Relaxed structures: InSe

In InSe, a fraction x of the In atoms was replaced by Al. Every composition used one cell of 8 atoms with 4 of these sites, and the atoms and the lattice relaxed.

InSe (Fm-3m), relaxed in SOGGA (VASP):
{"group": "Fm-3m", "cell": {"a": 5.784}, "sites": [["In", "4a", 0, 0, 0], ["Se", "4b", 0, 0, 0.5]]}

InSe (Fm-3m), relaxed in AM05 (VASP):
{"group": "Fm-3m", "cell": {"a": 5.83}, "sites": [["In", "4a", 0, 0, 0], ["Se", "4b", 0, 0, 0.5]]}

AlIn3Se4 (Pm-3m), unstable to distortion according to a learned potential, relaxed in PBEsol (our DFT code):
{"group": "Pm-3m", "cell": {"a": 5.73}, "sites": [["Al", "1a", 0, 0, 0], ["In", "3c", 0, 0.5, 0.5], ["Se", "1b", 0.5, 0.5, 0.5], ["Se", "3d", 0, 0, 0.5]]}

AlIn3Se4 (Pm-3m), unstable to distortion according to a learned potential, relaxed in SOGGA (VASP):
{"group": "Pm-3m", "cell": {"a": 5.698}, "sites": [["Al", "1a", 0, 0, 0], ["In", "3c", 0, 0.5, 0.5], ["Se", "1b", 0.5, 0.5, 0.5], ["Se", "3d", 0, 0, 0.5]]}

AlIn3Se4 (Pm-3m), unstable to distortion according to a learned potential, relaxed in AM05 (VASP):
{"group": "Pm-3m", "cell": {"a": 5.74}, "sites": [["Al", "1a", 0, 0, 0], ["In", "3c", 0, 0.5, 0.5], ["Se", "1b", 0.5, 0.5, 0.5], ["Se", "3d", 0, 0, 0.5]]}

AlIn3Se4 (Pm-3m), unstable to distortion according to a learned potential, relaxed in r2SCAN+SOC (our DFT code):
{"group": "Pm-3m", "cell": {"a": 5.781}, "sites": [["Al", "1a", 0, 0, 0], ["In", "3c", 0, 0.5, 0.5], ["Se", "1b", 0.5, 0.5, 0.5], ["Se", "3d", 0, 0, 0.5]]}

AlIn3Se4 (Pm-3m), unstable to distortion according to a learned potential, relaxed in HSE06 (our DFT code):
{"group": "Pm-3m", "cell": {"a": 5.763}, "sites": [["Al", "1a", 0, 0, 0], ["In", "3c", 0, 0.5, 0.5], ["Se", "1b", 0.5, 0.5, 0.5], ["Se", "3d", 0, 0, 0.5]]}

AlInSe2 (P4/mmm), relaxed in PBEsol (our DFT code):
{"group": "P4/mmm", "cell": {"a": 3.991, "c": 5.609}, "sites": [["Al", "1a", 0, 0, 0], ["In", "1d", 0.5, 0.5, 0.5], ["Se", "1b", 0, 0, 0.5], ["Se", "1c", 0.5, 0.5, 0]]}

AlInSe2 (P4/mmm), relaxed in SOGGA (VASP):
{"group": "P4/mmm", "cell": {"a": 3.967, "c": 5.58}, "sites": [["Al", "1a", 0, 0, 0], ["In", "1d", 0.5, 0.5, 0.5], ["Se", "1b", 0, 0, 0.5], ["Se", "1c", 0.5, 0.5, 0]]}

AlInSe2 (P4/mmm), relaxed in AM05 (VASP):
{"group": "P4/mmm", "cell": {"a": 3.993, "c": 5.618}, "sites": [["Al", "1a", 0, 0, 0], ["In", "1d", 0.5, 0.5, 0.5], ["Se", "1b", 0, 0, 0.5], ["Se", "1c", 0.5, 0.5, 0]]}

AlInSe2 (P4/mmm), relaxed in r2SCAN+SOC (our DFT code):
{"group": "P4/mmm", "cell": {"a": 4.032, "c": 5.645}, "sites": [["Al", "1a", 0, 0, 0], ["In", "1d", 0.5, 0.5, 0.5], ["Se", "1b", 0, 0, 0.5], ["Se", "1c", 0.5, 0.5, 0]]}

AlInSe2 (P4/mmm), relaxed in HSE06 (our DFT code):
{"group": "P4/mmm", "cell": {"a": 3.998, "c": 5.688}, "sites": [["Al", "1a", 0, 0, 0], ["In", "1d", 0.5, 0.5, 0.5], ["Se", "1b", 0, 0, 0.5], ["Se", "1c", 0.5, 0.5, 0]]}

Al3InSe4 (Pm-3m), relaxed in SOGGA (VASP):
{"group": "Pm-3m", "cell": {"a": 5.496}, "sites": [["Al", "3d", 0, 0, 0.5], ["In", "1b", 0.5, 0.5, 0.5], ["Se", "1a", 0, 0, 0], ["Se", "3c", 0, 0.5, 0.5]]}

Al3InSe4 (Pm-3m), relaxed in AM05 (VASP):
{"group": "Pm-3m", "cell": {"a": 5.524}, "sites": [["Al", "3d", 0, 0, 0.5], ["In", "1b", 0.5, 0.5, 0.5], ["Se", "1a", 0, 0, 0], ["Se", "3c", 0, 0.5, 0.5]]}

Al3InSe4 (Pm-3m), relaxed in r2SCAN+SOC (our DFT code):
{"group": "Pm-3m", "cell": {"a": 5.572}, "sites": [["Al", "3d", 0, 0, 0.5], ["In", "1b", 0.5, 0.5, 0.5], ["Se", "1a", 0, 0, 0], ["Se", "3c", 0, 0.5, 0.5]]}

Al3InSe4 (Pm-3m), relaxed in HSE06 (our DFT code):
{"group": "Pm-3m", "cell": {"a": 5.557}, "sites": [["Al", "3d", 0, 0, 0.5], ["In", "1b", 0.5, 0.5, 0.5], ["Se", "1a", 0, 0, 0], ["Se", "3c", 0, 0.5, 0.5]]}

AlSe (Fm-3m), relaxed in r2SCAN (our DFT code):
{"group": "Fm-3m", "cell": {"a": 5.446}, "sites": [["Al", "4a", 0, 0, 0], ["Se", "4b", 0, 0, 0.5]]}

AlSe (Fm-3m), relaxed in PBEsol (our DFT code):
{"group": "Fm-3m", "cell": {"a": 5.404}, "sites": [["Al", "4a", 0, 0, 0], ["Se", "4b", 0, 0, 0.5]]}

AlSe (Fm-3m), relaxed in SOGGA (VASP):
{"group": "Fm-3m", "cell": {"a": 5.377}, "sites": [["Al", "4a", 0, 0, 0], ["Se", "4b", 0, 0, 0.5]]}

AlSe (Fm-3m), relaxed in AM05 (VASP):
{"group": "Fm-3m", "cell": {"a": 5.401}, "sites": [["Al", "4a", 0, 0, 0], ["Se", "4b", 0, 0, 0.5]]}

AlSe (Fm-3m), relaxed in r2SCAN+SOC (our DFT code):
{"group": "Fm-3m", "cell": {"a": 5.446}, "sites": [["Al", "4a", 0, 0, 0], ["Se", "4b", 0, 0, 0.5]]}
